Relaxed structures: I4/mmm Sm2O2Te(101) on F-43m AlP(110)

4 cells of Sm2O2Te(101) on 5 of AlP(110), with [11-1] along [1-1-2]; the film is strained by +3.1% and −3.5% in the plane and +0.4% along its normal. The learned potential PET-MAD placed the film on the substrate, for up to three pairs of terminations. DFT then relaxed up to 6 Å on each side of the interface, with the rest of the substrate held and the rest of the film rigid, and the same atoms of each slab alone.

The interface (50 Al, 40 O, 50 P, 40 Sm and 20 Te atoms), relaxed in r2SCAN+rVV10:
200
Lattice="3.8633 5.4636 0 -11.59 10.9272 0 0 0 50.4" pbc="T T F"
P -0.005 1.223 6.615
P -3.868 6.686 6.615
P -0.005 6.686 6.615
P -7.732 12.15 6.615
P -3.868 12.15 6.615
Al -1.936 2.326 7.223
Al -5.799 7.79 7.223
Al -1.936 7.79 7.223
Al -9.663 13.253 7.223
Al -5.799 13.253 7.223
Al -0.001 0.003 8.637
Al -3.864 5.466 8.637
Al -0.001 5.466 8.637
Al -7.728 10.93 8.637
Al -3.864 10.93 8.637
P -1.934 4.099 8.732
P 1.93 4.099 8.732
P -9.66 9.562 8.732
P -5.797 9.562 8.732
P -1.934 9.562 8.732
P 0 1.342 10.631
P -3.863 6.806 10.631
P 0 6.806 10.631
P -7.727 12.269 10.631
P -3.863 12.269 10.631
Al -1.93 2.717 10.669
Al -5.794 8.181 10.669
Al -1.93 8.181 10.669
Al -9.657 13.644 10.669
Al -5.794 13.644 10.669
Al 0 0 12.577
P -1.932 4.098 12.577
P 1.932 4.098 12.577
Al -3.863 5.464 12.577
Al 0 5.464 12.577
P -9.658 9.561 12.577
P -5.795 9.561 12.577
P -1.932 9.561 12.577
Al -7.727 10.927 12.577
Al -3.863 10.927 12.577
P 0 1.366 14.509
Al -1.932 2.732 14.509
Al 1.932 2.732 14.509
P -3.863 6.83 14.509
P 0 6.83 14.509
Al -5.795 8.195 14.509
Al -1.932 8.195 14.509
P -7.727 12.293 14.509
P -3.863 12.293 14.509
Al -5.795 13.659 14.509
Al 0 0 16.441
P -1.932 4.098 16.441
P 1.932 4.098 16.441
Al -3.863 5.464 16.441
Al 0 5.464 16.441
P -9.658 9.561 16.441
P -5.795 9.561 16.441
P -1.932 9.561 16.441
Al -7.727 10.927 16.441
Al -3.863 10.927 16.441
P 0 1.366 18.372
Al -1.932 2.732 18.372
Al 1.932 2.732 18.372
P -3.863 6.83 18.372
P 0 6.83 18.372
Al -5.795 8.195 18.372
Al -1.932 8.195 18.372
P -7.727 12.293 18.372
P -3.863 12.293 18.372
Al -5.795 13.659 18.372
P -1.938 4.093 20.288
P 1.928 4.061 20.333
Al 0.004 5.436 20.273
Al -3.858 5.506 20.344
P -9.665 9.525 20.322
P -5.796 9.569 20.314
P -1.913 9.586 20.283
Al -7.744 10.928 20.337
Al -3.865 10.944 20.293
Al -7.717 16.355 20.284
Al -1.9 2.681 22.183
P 0.012 6.832 22.21
Al -1.905 8.238 22.218
P -3.868 12.379 22.207
P 0.015 1.294 22.27
P -3.855 6.928 22.271
Al -5.802 8.302 22.332
P -7.747 12.208 22.333
Al -9.63 13.595 22.275
Al -5.864 13.657 22.31
Al -3.894 10.594 23.672
Al 0.02 5.115 23.763
Al -7.679 15.932 23.842
P -1.951 4.024 24.068
P -1.849 9.621 24.091
Al -3.757 5.54 24.177
P 1.917 3.934 24.31
Al -7.847 10.787 24.308
P -9.672 9.288 24.39
P -5.809 9.521 24.35
O -7.909 11.618 25.876
Te -3.254 6.398 26.694
Sm -9.633 12.932 26.717
Sm -1.914 3.188 26.837
Sm -5.714 11.548 26.771
O -0.24 1.615 26.902
Sm -1.924 9.907 26.885
O -4.179 9.984 27.083
O -0.232 8.444 27.164
Te 0.588 4.776 28.05
Te -7.04 7.466 28.093
Te -7.058 14.288 28.106
O -6.179 10.828 28.836
O -9.735 12.081 28.823
Sm -0.478 0.875 29.038
O -2.081 2.527 28.996
O -2.188 9.267 29.027
Sm -4.508 9.147 29.075
Sm -0.485 7.685 29.21
Sm -8.339 10.356 29.36
Sm -5.504 12.262 30.548
Sm -9.317 13.621 30.538
Sm -1.529 4.003 30.593
Sm -5.544 5.388 30.576
O 0.02 2.306 30.828
O -3.854 3.791 30.822
O -3.957 10.558 30.834
O -7.78 11.905 30.881
Te 1.026 5.68 31.809
Te -2.838 7.046 31.809
Te -6.701 8.412 31.809
Te -6.701 15.242 31.809
O -1.795 3.571 32.768
O -1.795 10.4 32.768
O -5.659 11.766 32.768
O -9.522 13.132 32.768
Sm -0.153 1.873 33.092
Sm -0.153 8.702 33.092
Sm -4.016 10.068 33.092
Sm -7.879 11.434 33.092
Sm 2.537 3.772 34.354
Sm -1.326 5.138 34.354
Sm -5.19 6.504 34.354
Sm -5.19 13.334 34.354
O 0.317 3.439 34.678
O -3.546 4.805 34.678
O -3.546 11.635 34.678
O -7.409 13.001 34.678
Te 1.374 6.789 35.633
Te -2.489 8.155 35.633
Te -6.353 9.521 35.633
Te -10.216 10.887 35.633
O -1.447 4.68 36.592
O -5.31 6.046 36.592
O -5.31 12.875 36.592
O -9.174 14.241 36.592
Sm 0.196 2.982 36.916
Sm -3.668 4.348 36.916
Sm -3.668 11.177 36.916
Sm -7.531 12.543 36.916
Sm 2.885 4.881 38.178
Sm -0.978 6.247 38.178
Sm -4.841 7.613 38.178
Sm -8.705 8.979 38.178
O 0.666 4.548 38.502
O -3.197 5.914 38.502
O -7.061 7.28 38.502
O -7.061 14.11 38.502
Te -2.141 2.435 39.457
Te -2.141 9.264 39.457
Te -6.004 10.63 39.457
Te -9.868 11.996 39.457
O 2.759 4.397 40.347
O -1.104 5.763 40.347
O -4.968 7.129 40.347
O -8.831 8.495 40.347
Sm 0.48 4.103 40.598
Sm -3.384 5.469 40.598
Sm -7.247 6.835 40.598
Sm -7.247 13.664 40.598
Sm 3.278 5.866 41.97
Sm -0.585 7.232 41.97
Sm -4.448 8.598 41.97
Sm -8.312 9.963 41.97
O 1.021 5.621 42.131
O -2.843 6.987 42.131
O -6.706 8.353 42.131
O -6.706 15.182 42.131
Te -1.85 3.423 43.203
Te -1.85 10.253 43.203
Te -5.713 11.619 43.203
Te -9.577 12.985 43.203
Sm 0.792 4.972 44.095
O 3.015 5.115 44.059
Sm -3.071 6.338 44.095
O -0.848 6.481 44.059
Sm -6.934 7.703 44.095
O -4.711 7.847 44.059
O -8.575 9.213 44.059
Sm -6.934 14.533 44.095

The strained slab of I4/mmm Sm2O2Te(101) alone (40 O, 40 Sm and 20 Te atoms), relaxed in r2SCAN+rVV10:
100
Lattice="3.8633 5.4636 0 -11.59 10.9272 0 0 0 30.24" pbc="T T F"
Sm -1.876 3.188 6.44
Sm -1.876 10.018 6.44
Sm -5.74 11.384 6.44
Sm -9.603 12.75 6.44
O -0.256 1.627 6.483
O -0.256 8.456 6.483
O -4.119 9.822 6.483
O -7.982 11.188 6.483
Te 0.738 4.723 7.451
Te -3.125 6.089 7.45
Te -6.988 7.455 7.451
Te -6.988 14.284 7.451
O -2.103 2.531 8.47
O -2.103 9.36 8.47
O -5.967 10.726 8.47
O -9.83 12.092 8.47
Sm -0.515 0.857 8.652
Sm -0.516 7.687 8.652
Sm -4.379 9.053 8.652
Sm -8.242 10.419 8.652
Sm -1.555 4.082 10.065
Sm -5.418 5.447 10.065
Sm -5.418 12.277 10.065
Sm -9.282 13.643 10.065
O 0.017 2.377 10.333
O -3.847 3.743 10.333
O -3.847 10.572 10.333
O -7.71 11.938 10.333
Te 1.073 5.706 11.296
Te -2.791 7.072 11.296
Te -6.654 8.438 11.296
Te -6.654 15.267 11.296
O -1.748 3.596 12.254
O -1.748 10.426 12.254
O -5.611 11.792 12.254
O -9.475 13.158 12.254
Sm -0.105 1.899 12.578
Sm -0.105 8.728 12.578
Sm -3.969 10.094 12.578
Sm -7.832 11.46 12.578
Sm 2.584 3.798 13.841
Sm -1.279 5.164 13.841
Sm -5.142 6.53 13.841
Sm -5.142 13.359 13.841
O 0.365 3.465 14.164
O -3.499 4.831 14.164
O -3.499 11.661 14.164
O -7.362 13.026 14.164
Te 1.421 6.815 15.12
Te -2.442 8.181 15.12
Te -6.305 9.547 15.12
Te -10.169 10.913 15.12
O -1.4 4.705 16.078
O -5.263 6.071 16.078
O -5.263 12.901 16.078
O -9.126 14.267 16.078
Sm 0.243 3.008 16.402
Sm -3.62 4.373 16.402
Sm -3.62 11.203 16.402
Sm -7.484 12.569 16.402
Sm 2.933 4.907 17.665
Sm -0.931 6.273 17.665
Sm -4.794 7.639 17.665
Sm -8.657 9.005 17.665
O 0.713 4.574 17.988
O -3.15 5.94 17.988
O -7.013 7.306 17.988
O -7.013 14.135 17.988
Te -2.094 2.46 18.944
Te -2.094 9.29 18.944
Te -5.957 10.656 18.944
Te -9.82 12.022 18.944
O 2.807 4.423 19.833
O -1.057 5.789 19.833
O -4.92 7.155 19.833
O -8.784 8.521 19.833
Sm 0.527 4.129 20.084
Sm -3.336 5.495 20.084
Sm -7.2 6.86 20.084
Sm -7.2 13.69 20.084
Sm 3.326 5.892 21.457
Sm -0.538 7.257 21.457
Sm -4.401 8.623 21.457
Sm -8.264 9.989 21.457
O 1.068 5.647 21.617
O -2.795 7.013 21.617
O -6.659 8.379 21.617
O -6.659 15.208 21.617
Te -1.803 3.449 22.689
Te -1.803 10.278 22.689
Te -5.666 11.644 22.689
Te -9.53 13.01 22.689
O 3.063 5.141 23.545
O -0.801 6.507 23.545
O -4.664 7.873 23.545
O -8.527 9.239 23.545
Sm 0.84 4.997 23.581
Sm -3.024 6.363 23.581
Sm -6.887 7.729 23.581
Sm -6.887 14.559 23.581
